Relaxed structures: P42/mnm MoO2(100) on Pnma NdScO3(001)

7 cells of MoO2(100) on 2 of NdScO3(001), with [013] along [110]; the film is strained by +4.3% and −4.4% in the plane and −0.2% along its normal. The learned potential PET-MAD placed the film on the substrate, for up to three pairs of terminations. DFT then relaxed up to 6 Å on each side of the interface, with the rest of the substrate held and the rest of the film rigid, and the same atoms of each slab alone.

The strained slab of P42/mnm MoO2(100) alone (35 Mo and 70 O atoms), relaxed in r2SCAN+rVV10:
105
Lattice="5.7957 8.0038 0 -5.7957 8.0038 0 0 0 25.6" pbc="T T F"
O 3.038 4.955 6.598
O -3.616 7.25 6.624
O -2.007 2.874 6.718
O -1.155 8.621 6.714
O 1.27 9.714 6.718
O 0.384 4.031 6.751
O -0.587 14.827 7.085
Mo -1.554 13.406 7.925
Mo 1.851 4.265 7.998
Mo -4.716 6.732 7.995
Mo -2.238 7.667 7.996
Mo 2.692 9.975 7.999
Mo -0.675 3.158 8.09
Mo 0.175 8.92 8.078
O 1.906 8.27 8.723
O 4.418 9.393 8.726
O 0.27 12.996 8.672
O 1.088 2.6 8.764
O -3.059 6.016 8.819
O -0.519 7.181 8.779
O -2.254 11.675 8.782
O 1.436 5.485 9.303
O -2.689 8.901 9.298
O 2.279 11.197 9.299
O -1.054 4.448 9.363
O 3.879 6.561 9.35
O -5.148 7.888 9.408
O -0.234 10.195 9.37
Mo -2.843 4.777 10.41
Mo -0.14 6.046 10.429
Mo 2.233 7.111 10.409
Mo 4.644 8.175 10.395
Mo -4.268 9.479 10.419
Mo -2.024 10.479 10.404
Mo 0.7 11.81 10.387
O -0.248 1.817 11.342
O -1.055 12.122 11.336
O -1.882 6.401 11.365
O 0.584 7.606 11.437
O 3.056 8.724 11.402
O -3.577 11.046 11.444
O 1.387 13.349 11.432
O -2.312 3.572 11.806
O 0.181 4.738 11.791
O 2.661 5.871 11.822
O -3.94 8.183 11.815
O -1.493 9.277 11.805
O 1.027 10.487 11.783
O -0.669 14.997 11.794
Mo -0.647 3.161 12.849
Mo 1.837 4.305 12.849
Mo -2.303 7.735 12.849
Mo 0.181 8.878 12.849
Mo 2.665 10.022 12.849
Mo -1.474 13.452 12.849
Mo 1.009 14.595 12.849
O 0.993 2.776 13.946
O -3.147 6.206 13.946
O -0.663 7.35 13.946
O 1.821 8.493 13.946
O 4.305 9.636 13.946
O -2.319 11.923 13.946
O 0.165 13.067 13.946
O -1.053 4.491 14.252
O 1.431 5.635 14.252
O 3.915 6.778 14.252
O -5.193 7.921 14.252
O -2.709 9.065 14.252
O -0.225 10.208 14.252
O 2.259 11.352 14.252
Mo -2.71 4.899 15.268
Mo -0.227 6.043 15.268
Mo 2.257 7.186 15.268
Mo 4.741 8.33 15.268
Mo -4.366 9.473 15.268
Mo -1.883 10.617 15.268
Mo 0.601 11.76 15.268
O -0.217 1.847 16.433
O -1.873 6.42 16.433
O 0.611 7.564 16.433
O 3.094 8.707 16.433
O -3.529 10.994 16.433
O -1.045 12.137 16.433
O 1.438 13.28 16.433
O -2.337 3.621 16.818
O 0.147 4.764 16.818
O 2.631 5.907 16.818
O -3.993 8.194 16.818
O -1.509 9.338 16.818
O 0.975 10.481 16.818
O -0.681 15.055 16.818
Mo -0.646 3.141 17.695
Mo 1.837 4.284 17.695
Mo -2.302 7.714 17.695
Mo 0.182 8.858 17.695
Mo 2.666 10.001 17.695
Mo -1.474 13.431 17.695
Mo 1.01 14.575 17.695
O 0.67 3.569 19.022
O 3.154 4.713 19.022
O -3.47 6.999 19.022
O -0.986 8.143 19.022
O 1.498 9.286 19.022
O 3.982 10.43 19.022
O -0.158 13.86 19.022
